Relaxed structures from a DFT study of Fe on Se's site in free-standing monolayer 2H-WSe2

They can include metastable forms and reference structures, such as a clean host or a free molecule. Learned potentials proposed many of the starting structures, and made any amorphous part.

A slab (FeSe71W36, charge -2, net moment 4 μB), relaxed in r2SCAN+rVV10:
108
Lattice="19.7951 0 0 -9.8975 17.143 0 0 0 19" pbc="T T F"
Se -0.001 1.895 7.776
Se 3.307 1.89 7.825
Se 16.466 1.89 7.808
Se -1.641 4.792 7.813
Se 1.655 4.814 7.796
Se 0.001 7.658 7.841
Se -8.212 16.155 7.795
Se 8.22 16.168 7.805
Se 6.597 1.905 7.877
Se 9.895 1.907 7.892
Se 13.189 1.904 7.877
Se 4.949 4.761 7.874
Se 8.248 4.76 7.897
Se 11.548 4.76 7.896
Se 14.849 4.76 7.875
Se -3.299 7.621 7.874
Se 3.305 7.63 7.874
Se 6.598 7.618 7.894
Se 9.898 7.616 7.901
Se 13.198 7.617 7.895
Se -4.946 10.472 7.89
Se -1.65 10.487 7.877
Se 1.652 10.489 7.877
Se 4.951 10.477 7.888
Se 8.248 10.472 7.893
Se 11.55 10.471 7.892
Se -6.591 13.32 7.873
Se -3.294 13.331 7.878
Se 0 13.337 7.882
Se 3.295 13.332 7.879
Se 6.594 13.325 7.872
Se 9.899 13.325 7.869
Se -4.927 16.178 7.85
Se -1.644 16.19 7.882
Se 1.643 16.19 7.881
Se 4.932 16.181 7.858
W 18.148 2.847 9.434
W 1.614 2.897 9.436
W -9.88 17.111 9.416
W 16.495 0.002 9.492
W 4.928 2.844 9.52
W 14.86 2.842 9.52
W -3.275 5.706 9.519
W 0.018 5.75 9.488
W 3.278 5.713 9.517
W -1.643 8.579 9.532
W 1.643 8.581 9.531
W -3.295 11.432 9.548
W 0.001 11.433 9.544
W 3.299 11.433 9.548
W 9.899 11.431 9.547
W -8.241 14.296 9.516
W -4.943 14.288 9.534
W -1.649 14.285 9.546
W 1.649 14.287 9.546
W 4.946 14.286 9.535
W 8.243 14.299 9.515
W -6.595 17.116 9.493
W -3.301 17.139 9.536
W 3.298 17.139 9.537
W 9.898 0 9.551
W 8.24 2.851 9.555
W 11.549 2.852 9.555
W 6.59 5.71 9.551
W 9.899 5.71 9.563
W 13.207 5.708 9.551
W -4.94 8.567 9.552
W 4.945 8.574 9.552
W 8.246 8.57 9.561
W 11.55 8.57 9.561
W -6.595 11.429 9.551
W 6.598 11.433 9.551
Fe 0.015 1.889 11.11
Se 3.194 1.894 11.14
Se -1.582 4.7 11.148
Se 6.565 1.9 11.202
Se 9.895 1.901 11.217
Se 13.221 1.899 11.203
Se 16.577 1.896 11.16
Se 1.596 4.721 11.164
Se 4.915 4.745 11.188
Se 14.881 4.744 11.19
Se 8.237 4.756 11.219
Se 11.558 4.756 11.22
Se -3.277 7.598 11.199
Se 0.001 7.616 11.187
Se 3.282 7.606 11.198
Se 6.588 7.614 11.218
Se 9.898 7.618 11.224
Se 13.209 7.612 11.218
Se -4.943 10.476 11.213
Se -1.646 10.474 11.207
Se 1.649 10.475 11.207
Se 4.947 10.481 11.214
Se 8.249 10.485 11.216
Se 11.548 10.484 11.217
Se -3.303 13.338 11.209
Se 0 13.335 11.21
Se 3.304 13.34 11.209
Se -6.604 13.352 11.199
Se 6.608 13.357 11.2
Se 9.898 13.36 11.184
Se -8.276 16.246 11.161
Se -4.963 16.197 11.188
Se -1.656 16.192 11.209
Se 1.656 16.192 11.21
Se 4.969 16.2 11.182
Se 8.284 16.256 11.152

A slab (FeSe71W36, charge -2, net moment 2 μB), relaxed in r2SCAN+rVV10:
108
Lattice="19.7951 0 0 -9.8975 17.143 0 0 0 19" pbc="T T F"
Se -1.675 4.91 7.735
Se -8.133 16.094 7.735
Se -0.064 1.868 7.836
Se 3.243 1.897 7.912
Se 6.572 1.906 7.93
Se 9.885 1.909 7.942
Se 13.189 1.912 7.917
Se 16.478 1.911 7.862
Se 1.615 4.717 7.912
Se 4.908 4.738 7.948
Se 8.218 4.752 7.947
Se 11.523 4.757 7.925
Se 14.825 4.768 7.89
Se 3.287 7.596 7.929
Se 6.575 7.597 7.947
Se 9.873 7.605 7.928
Se 13.18 7.621 7.901
Se -3.314 7.672 7.872
Se 0.013 7.661 7.885
Se -4.939 10.482 7.887
Se -1.631 10.503 7.893
Se 1.667 10.493 7.917
Se 4.946 10.463 7.942
Se 8.232 10.457 7.925
Se 11.541 10.46 7.901
Se -6.56 13.294 7.871
Se -3.267 13.336 7.893
Se 0.024 13.347 7.918
Se 3.317 13.342 7.934
Se 6.601 13.323 7.917
Se 9.892 13.311 7.89
Se -4.906 16.181 7.885
Se -1.627 16.198 7.918
Se 1.666 16.201 7.934
Se 4.962 16.198 7.925
Se 8.244 16.171 7.862
W -1.688 3.073 9.417
W -9.73 17.001 9.417
W -0.063 5.734 9.516
W -3.288 5.761 9.514
W -1.654 8.598 9.544
W -8.202 14.271 9.514
W -4.928 14.268 9.544
W -6.613 17.078 9.516
W 9.906 -0.002 9.596
W 13.217 0.015 9.59
W 16.527 0.017 9.554
W 1.498 2.77 9.569
W 4.901 2.824 9.591
W 8.222 2.847 9.604
W 11.549 2.859 9.594
W 14.856 2.86 9.551
W 3.247 5.689 9.591
W 6.561 5.693 9.609
W 9.881 5.708 9.598
W 13.187 5.722 9.564
W -4.956 8.589 9.553
W 1.65 8.587 9.576
W 4.927 8.554 9.604
W 8.234 8.56 9.598
W 11.536 8.565 9.574
W -6.587 11.414 9.553
W -3.289 11.434 9.557
W 0.011 11.44 9.575
W 3.302 11.436 9.595
W 6.601 11.429 9.594
W 9.899 11.416 9.564
W -1.634 14.29 9.575
W 1.663 14.293 9.593
W 4.972 14.296 9.59
W 8.255 14.293 9.551
W -3.286 17.135 9.576
Fe -0.47 1.634 10.924
Se 3.173 1.839 11.21
Se 13.23 1.922 11.247
Se 16.614 1.961 11.189
Se 1.529 4.685 11.209
Se -1.66 4.818 11.206
Se 11.552 4.768 11.248
Se 14.868 4.781 11.194
Se -3.301 7.637 11.204
Se -0.017 7.621 11.203
Se 13.201 7.624 11.227
Se -4.941 10.481 11.222
Se -1.647 10.482 11.225
Se 1.647 10.482 11.249
Se 8.256 10.477 11.248
Se 11.554 10.477 11.227
Se -6.583 13.322 11.204
Se -3.293 13.332 11.225
Se 0.008 13.338 11.245
Se 9.926 13.342 11.194
Se 6.63 13.353 11.247
Se -8.205 16.153 11.206
Se -4.956 16.175 11.204
Se -1.646 16.186 11.249
Se 4.993 16.216 11.236
Se 8.355 16.264 11.189
Se 6.558 1.884 11.256
Se 9.894 1.905 11.257
Se 4.885 4.725 11.258
Se 8.226 4.752 11.265
Se 3.261 7.594 11.256
Se 6.579 7.605 11.265
Se 9.894 7.617 11.253
Se 4.947 10.473 11.257
Se 3.319 13.346 11.255
Se 1.671 16.201 11.255

A slab (FeSe71W36, charge -2, net moment 6 μB), relaxed in r2SCAN+rVV10:
108
Lattice="19.7951 0 0 -9.8975 17.143 0 0 0 19" pbc="T T F"
Se 0.001 1.907 7.778
Se 3.33 1.89 7.804
Se 16.468 1.89 7.808
Se -1.651 4.792 7.813
Se 1.652 4.794 7.807
Se -8.223 16.175 7.816
Se 8.223 16.174 7.813
Se 6.605 1.906 7.877
Se 9.898 1.907 7.893
Se 13.192 1.906 7.879
Se 4.95 4.762 7.878
Se 8.25 4.762 7.894
Se 11.546 4.763 7.896
Se 14.846 4.762 7.876
Se -3.303 7.623 7.876
Se -0.001 7.636 7.867
Se 3.304 7.624 7.875
Se 6.599 7.62 7.894
Se 9.898 7.619 7.9
Se 13.197 7.62 7.896
Se -4.95 10.474 7.896
Se -1.651 10.481 7.885
Se 1.651 10.482 7.886
Se 4.95 10.474 7.894
Se 8.248 10.475 7.897
Se 11.548 10.476 7.897
Se -6.597 13.328 7.877
Se -3.296 13.33 7.885
Se 0 13.333 7.888
Se 3.296 13.329 7.884
Se 6.598 13.329 7.878
Se 9.898 13.331 7.875
Se -4.934 16.18 7.866
Se -1.643 16.189 7.886
Se 1.645 16.19 7.884
Se 4.934 16.18 7.865
W -0.003 0.004 9.434
W 1.661 2.859 9.428
W 18.14 2.854 9.431
W 3.296 0.011 9.495
W 6.597 0.001 9.538
W 13.197 -0.001 9.538
W 16.501 0.006 9.495
W 4.931 2.84 9.52
W 14.865 2.845 9.522
W -3.282 5.709 9.521
W 0.004 5.705 9.495
W 3.277 5.71 9.52
W 6.597 5.713 9.55
W -1.655 8.57 9.539
W 1.654 8.569 9.538
W -0.001 11.429 9.549
W -8.246 14.301 9.523
W -4.951 14.282 9.539
W -1.649 14.284 9.549
W 1.65 14.286 9.549
W 4.949 14.284 9.538
W 8.249 14.304 9.523
W 9.899 0.001 9.551
W 8.242 2.855 9.553
W 11.553 2.853 9.553
W 9.896 5.713 9.56
W 13.204 5.711 9.551
W -4.941 8.565 9.554
W 4.943 8.566 9.553
W 8.247 8.569 9.56
W 11.548 8.571 9.56
W -6.599 11.438 9.554
W -3.296 11.431 9.552
W 3.3 11.43 9.551
W 6.597 11.436 9.553
W 9.898 11.438 9.551
Fe 0.009 1.915 11.143
Se 3.229 1.899 11.166
Se 6.573 1.903 11.201
Se 9.897 1.904 11.213
Se 13.223 1.903 11.2
Se 16.567 1.898 11.165
Se -1.606 4.7 11.161
Se 1.609 4.701 11.163
Se 4.923 4.747 11.185
Se 14.872 4.747 11.19
Se 8.241 4.758 11.216
Se 11.555 4.758 11.215
Se -3.285 7.597 11.205
Se 0 7.595 11.18
Se 3.286 7.598 11.203
Se 6.59 7.614 11.216
Se 9.898 7.618 11.222
Se 13.205 7.614 11.216
Se -4.947 10.476 11.213
Se -1.647 10.469 11.21
Se 1.648 10.47 11.208
Se 4.947 10.475 11.213
Se 8.249 10.484 11.215
Se 11.547 10.485 11.216
Se -3.304 13.338 11.21
Se 0.001 13.333 11.211
Se 3.305 13.338 11.209
Se -6.609 13.356 11.204
Se 6.61 13.356 11.202
Se 9.898 13.362 11.193
Se -4.969 16.201 11.181
Se -1.655 16.193 11.208
Se 1.656 16.193 11.209
Se 4.969 16.201 11.182
Se -8.278 16.259 11.159
Se 8.278 16.257 11.162

A slab (FeSe71W36, charge -2, net moment 4 μB), relaxed in HSE06:
108
Lattice="19.7233 0 0 -9.8616 17.0809 0 0 0 19" pbc="T T F"
Se -0.007 1.903 7.797
Se 3.337 1.874 7.796
Se 16.394 1.888 7.799
Se -1.661 4.792 7.794
Se 1.634 4.756 7.822
Se -8.179 16.116 7.805
Se -4.897 16.113 7.839
Se 8.194 16.124 7.813
Se 6.589 1.895 7.865
Se 9.863 1.897 7.878
Se 13.136 1.898 7.862
Se 4.929 4.743 7.867
Se 8.216 4.745 7.883
Se 11.498 4.747 7.881
Se 14.781 4.752 7.861
Se -3.296 7.605 7.863
Se -0.001 7.605 7.852
Se 3.287 7.588 7.869
Se 6.572 7.592 7.886
Se 9.857 7.595 7.89
Se 13.143 7.598 7.881
Se -4.932 10.441 7.879
Se -1.641 10.442 7.87
Se 1.647 10.44 7.874
Se 4.932 10.436 7.884
Se 8.217 10.441 7.886
Se 11.503 10.442 7.884
Se -6.569 13.281 7.865
Se -3.275 13.276 7.868
Se 0.006 13.281 7.873
Se 3.287 13.279 7.873
Se 6.574 13.283 7.87
Se 9.862 13.29 7.869
Se -1.628 16.125 7.867
Se 1.642 16.127 7.87
Se 4.918 16.125 7.853
W 1.678 2.8 9.433
W 18.038 2.88 9.41
W -9.841 17.076 9.433
W 16.43 0.01 9.487
W 4.928 2.828 9.509
W 8.219 2.842 9.538
W 11.506 2.844 9.537
W 14.792 2.839 9.504
W -3.282 5.699 9.505
W -0.024 5.694 9.487
W 3.268 5.682 9.512
W 6.568 5.688 9.538
W 9.858 5.693 9.546
W 13.145 5.696 9.533
W -4.93 8.543 9.538
W -1.643 8.543 9.524
W 1.641 8.539 9.527
W 4.923 8.536 9.542
W 8.214 8.544 9.548
W 11.504 8.545 9.546
W -6.572 11.394 9.539
W -3.281 11.386 9.535
W 0.002 11.385 9.534
W 3.286 11.387 9.539
W 6.573 11.393 9.543
W 9.862 11.397 9.539
W -4.917 14.23 9.52
W -1.636 14.23 9.531
W 1.647 14.232 9.534
W 4.929 14.235 9.527
W -8.206 14.252 9.51
W 8.215 14.255 9.513
W -6.54 17.073 9.48
W -3.275 17.07 9.519
W 0.005 17.076 9.534
W 3.285 17.079 9.523
Se 16.491 1.905 11.147
Se 1.593 4.663 11.137
Se -8.224 16.204 11.146
Se 8.253 16.207 11.147
Fe -0.002 1.903 11.175
Se 3.238 1.868 11.155
Se 6.56 1.887 11.184
Se 9.864 1.893 11.197
Se 13.167 1.896 11.185
Se -1.626 4.697 11.152
Se 4.904 4.724 11.175
Se 8.209 4.738 11.201
Se 11.509 4.742 11.199
Se 14.807 4.736 11.168
Se -3.278 7.579 11.185
Se -0.003 7.569 11.171
Se 3.269 7.565 11.189
Se 6.565 7.585 11.202
Se 9.86 7.593 11.206
Se 13.153 7.59 11.199
Se -4.928 10.442 11.197
Se -1.64 10.431 11.193
Se 1.642 10.43 11.195
Se 4.928 10.438 11.201
Se 8.218 10.45 11.203
Se 11.505 10.451 11.201
Se -6.576 13.308 11.185
Se -3.284 13.286 11.191
Se 0.004 13.282 11.194
Se 3.293 13.288 11.196
Se 6.584 13.31 11.189
Se 9.866 13.321 11.176
Se -4.929 16.132 11.169
Se -1.641 16.129 11.191
Se 1.652 16.132 11.193
Se 4.948 16.145 11.17

A slab (FeSe71W36, charge +1, net moment 3 μB), relaxed in rev-vdW-DF2:
108
Lattice="19.8263 0 0 -9.9132 17.1701 0 0 0 19" pbc="T T F"
Se 0 1.908 7.726
Se 3.317 1.909 7.83
Se 16.509 1.909 7.83
Se -1.66 4.78 7.83
Se 1.66 4.779 7.83
Se -8.256 16.204 7.83
Se 8.256 16.205 7.83
Se 6.612 1.913 7.893
Se 9.913 1.912 7.906
Se 13.214 1.913 7.893
Se 4.96 4.771 7.891
Se 8.263 4.772 7.906
Se 11.563 4.772 7.906
Se 14.866 4.771 7.891
Se -3.311 7.631 7.893
Se 0 7.645 7.88
Se 3.311 7.631 7.894
Se 6.612 7.632 7.906
Se 9.913 7.631 7.911
Se 13.215 7.632 7.906
Se -4.96 10.491 7.905
Se -1.655 10.495 7.897
Se 1.655 10.495 7.897
Se 4.96 10.49 7.906
Se 8.262 10.49 7.906
Se 11.564 10.49 7.906
Se -6.612 13.349 7.893
Se 6.612 13.349 7.893
Se -3.304 13.351 7.897
Se 0 13.354 7.901
Se 3.304 13.351 7.897
Se 9.913 13.35 7.891
Se -4.945 16.209 7.88
Se -1.649 16.218 7.897
Se 1.649 16.218 7.897
Se 4.945 16.209 7.88
W 3.284 0.011 9.524
W 16.542 0.011 9.525
W 0 0.058 9.465
W -1.602 2.833 9.465
W 1.601 2.832 9.466
W 0 5.7 9.524
W 6.604 0.005 9.571
W 9.913 0.002 9.583
W 13.222 0.005 9.572
W 4.935 2.857 9.56
W 8.255 2.863 9.586
W 11.571 2.863 9.586
W 14.891 2.857 9.56
W -3.29 5.707 9.56
W 3.29 5.707 9.56
W 6.605 5.721 9.584
W 9.913 5.723 9.592
W 13.221 5.721 9.584
W -4.955 8.579 9.586
W -1.654 8.579 9.571
W 1.654 8.579 9.572
W 4.955 8.579 9.586
W 8.261 8.585 9.592
W 11.566 8.585 9.592
W -3.306 11.446 9.583
W 0 11.443 9.58
W 3.306 11.446 9.583
W -6.613 11.451 9.586
W 6.613 11.451 9.586
W 9.913 11.451 9.584
W -8.268 14.329 9.56
W -4.963 14.31 9.571
W -1.655 14.31 9.58
W 1.655 14.31 9.58
W 4.963 14.31 9.572
W 8.268 14.329 9.56
Fe -0.002 1.907 11.185
Se 3.226 1.9 11.208
Se 16.6 1.9 11.208
Se -1.607 4.706 11.208
Se 1.606 4.705 11.208
Se 4.939 4.759 11.25
Se 14.888 4.759 11.25
Se 0 7.601 11.233
Se 9.913 13.375 11.25
Se -4.983 16.231 11.233
Se 4.983 16.231 11.233
Se -8.293 16.287 11.208
Se 8.293 16.288 11.208
Se 6.584 1.909 11.254
Se 9.913 1.908 11.265
Se 13.242 1.909 11.254
Se 8.255 4.767 11.27
Se 11.571 4.767 11.27
Se -3.293 7.61 11.254
Se 3.293 7.609 11.254
Se 6.604 7.627 11.27
Se 9.913 7.631 11.274
Se 13.222 7.627 11.27
Se -4.957 10.492 11.265
Se -1.652 10.484 11.26
Se 1.652 10.484 11.26
Se 4.957 10.492 11.266
Se 8.262 10.499 11.27
Se 11.564 10.499 11.27
Se -6.622 13.375 11.254
Se -3.311 13.359 11.26
Se 0 13.354 11.26
Se 3.312 13.359 11.26
Se 6.622 13.375 11.254
Se -1.66 16.22 11.26
Se 1.66 16.22 11.26

A slab (FeSe71W36, net moment 4 μB), relaxed in rev-vdW-DF2:
108
Lattice="19.8263 0 0 -9.9132 17.1701 0 0 0 19" pbc="T T F"
Se -0.02 1.897 7.741
Se 3.29 1.907 7.842
Se 16.507 1.908 7.818
Se -1.664 4.828 7.784
Se 1.644 4.757 7.843
Se -8.217 16.177 7.783
Se 8.253 16.204 7.818
Se 6.599 1.912 7.886
Se 9.909 1.913 7.895
Se 13.215 1.915 7.88
Se 4.942 4.761 7.892
Se 8.249 4.767 7.899
Se 11.555 4.769 7.89
Se 14.859 4.773 7.864
Se -3.313 7.649 7.861
Se 3.303 7.62 7.887
Se 6.6 7.622 7.899
Se 9.903 7.625 7.894
Se 13.209 7.632 7.88
Se 0.005 7.656 7.856
Se -4.956 10.493 7.874
Se -1.647 10.504 7.87
Se 1.661 10.5 7.882
Se 4.958 10.486 7.895
Se 8.255 10.484 7.89
Se 11.562 10.485 7.879
Se -6.597 13.338 7.86
Se 6.613 13.349 7.879
Se 9.911 13.343 7.863
Se -3.292 13.353 7.87
Se 0.01 13.36 7.882
Se 3.311 13.355 7.886
Se -4.932 16.208 7.855
Se -1.641 16.221 7.882
Se 1.656 16.222 7.886
Se 4.956 16.216 7.873
W -1.626 2.921 9.433
W -9.849 17.164 9.432
W 16.549 0.016 9.517
W 1.559 2.808 9.497
W 14.89 2.865 9.538
W -3.296 5.729 9.525
W -0.021 5.725 9.508
W -1.654 8.592 9.543
W -8.252 14.312 9.525
W -4.952 14.304 9.542
W 8.274 14.325 9.538
W -6.618 17.152 9.508
W 9.918 0.002 9.57
W 13.228 0.007 9.561
W 4.923 2.847 9.558
W 8.249 2.858 9.576
W 11.57 2.863 9.572
W 3.275 5.702 9.559
W 6.592 5.714 9.579
W 9.906 5.72 9.577
W 13.217 5.725 9.559
W -4.958 8.587 9.555
W 1.651 8.586 9.557
W 4.947 8.576 9.577
W 8.254 8.581 9.577
W 11.562 8.583 9.567
W -6.608 11.445 9.555
W -3.301 11.449 9.554
W 0.004 11.449 9.56
W 3.308 11.45 9.57
W 6.612 11.45 9.571
W 9.914 11.445 9.559
W -1.648 14.31 9.559
W 1.661 14.313 9.567
W 4.968 14.314 9.56
W -3.304 17.168 9.556
Fe -0.122 1.838 11.15
Se 3.211 1.873 11.203
Se 6.579 1.899 11.245
Se 13.249 1.915 11.239
Se 16.617 1.928 11.188
Se 1.575 4.706 11.203
Se 4.922 4.749 11.246
Se -1.628 4.751 11.196
Se 14.889 4.771 11.22
Se -3.298 7.624 11.223
Se -0.008 7.618 11.215
Se 3.282 7.61 11.245
Se 13.222 7.631 11.242
Se -4.954 10.494 11.235
Se -1.652 10.491 11.234
Se 1.651 10.491 11.244
Se 11.567 10.497 11.242
Se -6.612 13.364 11.223
Se -3.307 13.356 11.234
Se 0.003 13.357 11.242
Se 3.317 13.363 11.247
Se 6.631 13.378 11.239
Se 9.924 13.371 11.219
Se -8.265 16.247 11.196
Se -4.972 16.216 11.215
Se -1.655 16.216 11.244
Se 1.666 16.223 11.247
Se 4.993 16.237 11.222
Se 8.326 16.289 11.188
Se 9.913 1.908 11.252
Se 8.249 4.764 11.259
Se 11.571 4.77 11.251
Se 6.598 7.624 11.259
Se 9.912 7.63 11.255
Se 4.957 10.493 11.252
Se 8.265 10.498 11.25

A slab (FeSe71W36, charge -1, net moment 5 μB), relaxed in rev-vdW-DF2:
108
Lattice="19.8263 0 0 -9.9132 17.1701 0 0 0 19" pbc="T T F"
Se 0 1.908 7.765
Se 3.331 1.893 7.798
Se 16.495 1.893 7.798
Se -1.652 4.8 7.798
Se 1.653 4.8 7.798
Se 0 7.652 7.843
Se -8.234 16.2 7.798
Se -4.938 16.206 7.843
Se 4.939 16.206 7.843
Se 8.235 16.201 7.798
Se 6.615 1.908 7.857
Se 9.913 1.909 7.87
Se 13.212 1.908 7.857
Se 4.958 4.77 7.856
Se 8.262 4.77 7.872
Se 11.565 4.77 7.872
Se 14.869 4.77 7.856
Se -3.307 7.636 7.857
Se 3.308 7.636 7.857
Se 6.609 7.632 7.872
Se 9.913 7.631 7.878
Se 13.217 7.632 7.872
Se -4.957 10.492 7.87
Se -1.653 10.499 7.861
Se 1.654 10.499 7.861
Se 4.958 10.492 7.87
Se 8.261 10.492 7.872
Se 11.566 10.492 7.872
Se -6.606 13.349 7.857
Se 6.606 13.349 7.857
Se -3.299 13.35 7.861
Se 0 13.355 7.864
Se 3.3 13.35 7.861
Se 9.913 13.353 7.856
Se -1.646 16.214 7.861
Se 1.646 16.214 7.861
W 1.656 2.864 9.442
W 18.17 2.864 9.442
W 9.914 17.165 9.442
W 3.306 -0.001 9.497
W 16.521 -0.001 9.497
W 4.944 2.85 9.521
W 14.883 2.85 9.521
W 8.258 2.859 9.549
W 11.569 2.859 9.549
W -3.287 5.718 9.521
W 0 5.725 9.497
W 3.288 5.718 9.521
W 6.604 5.72 9.546
W 13.223 5.72 9.546
W -4.952 8.583 9.549
W -1.651 8.589 9.535
W 1.651 8.589 9.535
W 4.953 8.584 9.549
W -3.302 11.448 9.547
W 0 11.447 9.544
W 3.303 11.448 9.547
W -6.608 11.451 9.549
W 6.608 11.451 9.549
W 9.913 11.453 9.546
W -8.257 14.326 9.521
W -4.953 14.307 9.535
W -1.652 14.308 9.544
W 1.652 14.308 9.544
W 4.953 14.307 9.535
W 8.257 14.326 9.521
W -3.301 17.167 9.535
W 0 17.168 9.547
W 3.302 17.167 9.535
W 9.913 5.721 9.555
W 8.259 8.586 9.555
W 11.567 8.586 9.555
Fe 0 1.908 11.12
Se 3.24 1.898 11.182
Se 6.587 1.904 11.217
Se 9.913 1.905 11.228
Se 13.239 1.904 11.217
Se 16.587 1.898 11.183
Se -1.611 4.718 11.182
Se 1.611 4.718 11.183
Se 4.933 4.756 11.206
Se 8.254 4.766 11.23
Se 11.573 4.766 11.231
Se 14.894 4.756 11.206
Se -3.29 7.614 11.217
Se 0 7.615 11.2
Se 3.291 7.614 11.217
Se 6.602 7.626 11.231
Se 9.913 7.631 11.235
Se 13.225 7.626 11.23
Se -4.954 10.494 11.228
Se -1.651 10.489 11.224
Se 1.651 10.489 11.224
Se 4.955 10.494 11.228
Se 8.262 10.501 11.231
Se 11.565 10.501 11.231
Se -6.616 13.375 11.217
Se -3.307 13.358 11.224
Se 0 13.355 11.224
Se 3.308 13.358 11.224
Se 6.617 13.375 11.217
Se 9.913 13.382 11.206
Se -4.97 16.224 11.2
Se -1.656 16.217 11.224
Se 1.657 16.217 11.224
Se 4.971 16.224 11.201
Se -8.284 16.277 11.183
Se 8.285 16.278 11.182

A slab (FeSe71W36, charge -2, net moment 4 μB), relaxed in rev-vdW-DF2:
108
Lattice="19.8263 0 0 -9.9132 17.1701 0 0 0 19" pbc="T T F"
Se -0.001 1.902 7.754
Se 3.32 1.894 7.812
Se 16.498 1.895 7.807
Se -1.649 4.801 7.805
Se 1.651 4.807 7.801
Se -0.001 7.669 7.829
Se -8.232 16.193 7.793
Se -4.934 16.203 7.838
Se 4.938 16.206 7.844
Se 8.236 16.198 7.798
Se 6.61 1.907 7.869
Se 9.912 1.91 7.881
Se 13.213 1.907 7.869
Se 4.954 4.767 7.866
Se 8.26 4.766 7.888
Se 11.566 4.767 7.888
Se 14.871 4.768 7.867
Se -3.305 7.634 7.869
Se 3.305 7.636 7.867
Se 6.606 7.629 7.885
Se 9.913 7.628 7.891
Se 13.22 7.629 7.887
Se -4.955 10.49 7.881
Se -1.653 10.502 7.871
Se 1.653 10.502 7.87
Se 4.956 10.492 7.878
Se 8.259 10.489 7.882
Se 11.568 10.489 7.882
Se -6.603 13.346 7.863
Se 6.604 13.348 7.862
Se 9.913 13.35 7.858
Se -3.299 13.351 7.87
Se 0 13.356 7.875
Se 3.299 13.352 7.869
Se -1.645 16.214 7.873
Se 1.646 16.215 7.872
W -1.636 2.856 9.444
W 1.621 2.867 9.448
W -9.905 17.16 9.433
W 4.937 2.847 9.528
W 14.886 2.848 9.53
W -3.282 5.715 9.529
W 3.282 5.717 9.527
W 0.005 5.765 9.5
W -1.642 8.59 9.542
W 1.641 8.59 9.541
W -8.257 14.323 9.522
W -4.951 14.312 9.541
W 4.951 14.311 9.541
W 8.258 14.324 9.522
W -6.599 17.152 9.501
W -3.307 17.162 9.544
W 3.305 17.163 9.545
W 6.603 17.166 9.501
W 9.914 0.001 9.559
W 8.257 2.854 9.562
W 11.567 2.855 9.563
W 6.598 5.718 9.558
W 9.913 5.719 9.569
W 13.228 5.717 9.559
W -4.949 8.584 9.562
W 4.949 8.586 9.56
W 8.258 8.584 9.566
W 11.568 8.585 9.567
W -6.606 11.45 9.558
W 0 11.449 9.553
W -3.302 11.45 9.557
W 3.304 11.45 9.555
W 6.606 11.451 9.556
W 9.914 11.454 9.552
W -1.653 14.307 9.554
W 1.653 14.309 9.554
Fe 0.006 1.902 11.12
Se 3.21 1.89 11.173
Se 6.579 1.9 11.226
Se 9.912 1.904 11.243
Se 13.244 1.9 11.227
Se 16.607 1.896 11.181
Se -1.588 4.711 11.177
Se 1.59 4.716 11.181
Se 4.922 4.75 11.214
Se 8.25 4.763 11.241
Se 11.575 4.763 11.243
Se 14.903 4.752 11.216
Se -3.283 7.612 11.225
Se 0 7.628 11.221
Se 3.284 7.614 11.223
Se 6.597 7.625 11.24
Se 9.912 7.631 11.246
Se 13.228 7.625 11.241
Se -4.953 10.495 11.239
Se -1.65 10.489 11.233
Se 1.652 10.489 11.232
Se 4.954 10.496 11.238
Se 8.261 10.503 11.236
Se 11.565 10.503 11.238
Se -6.616 13.377 11.222
Se -3.31 13.359 11.234
Se 0 13.355 11.234
Se 3.31 13.359 11.233
Se 6.617 13.378 11.221
Se 9.913 13.384 11.207
Se -4.971 16.221 11.214
Se -1.658 16.217 11.233
Se 1.658 16.217 11.234
Se 4.975 16.223 11.21
Se -8.289 16.279 11.183
Se 8.294 16.283 11.179
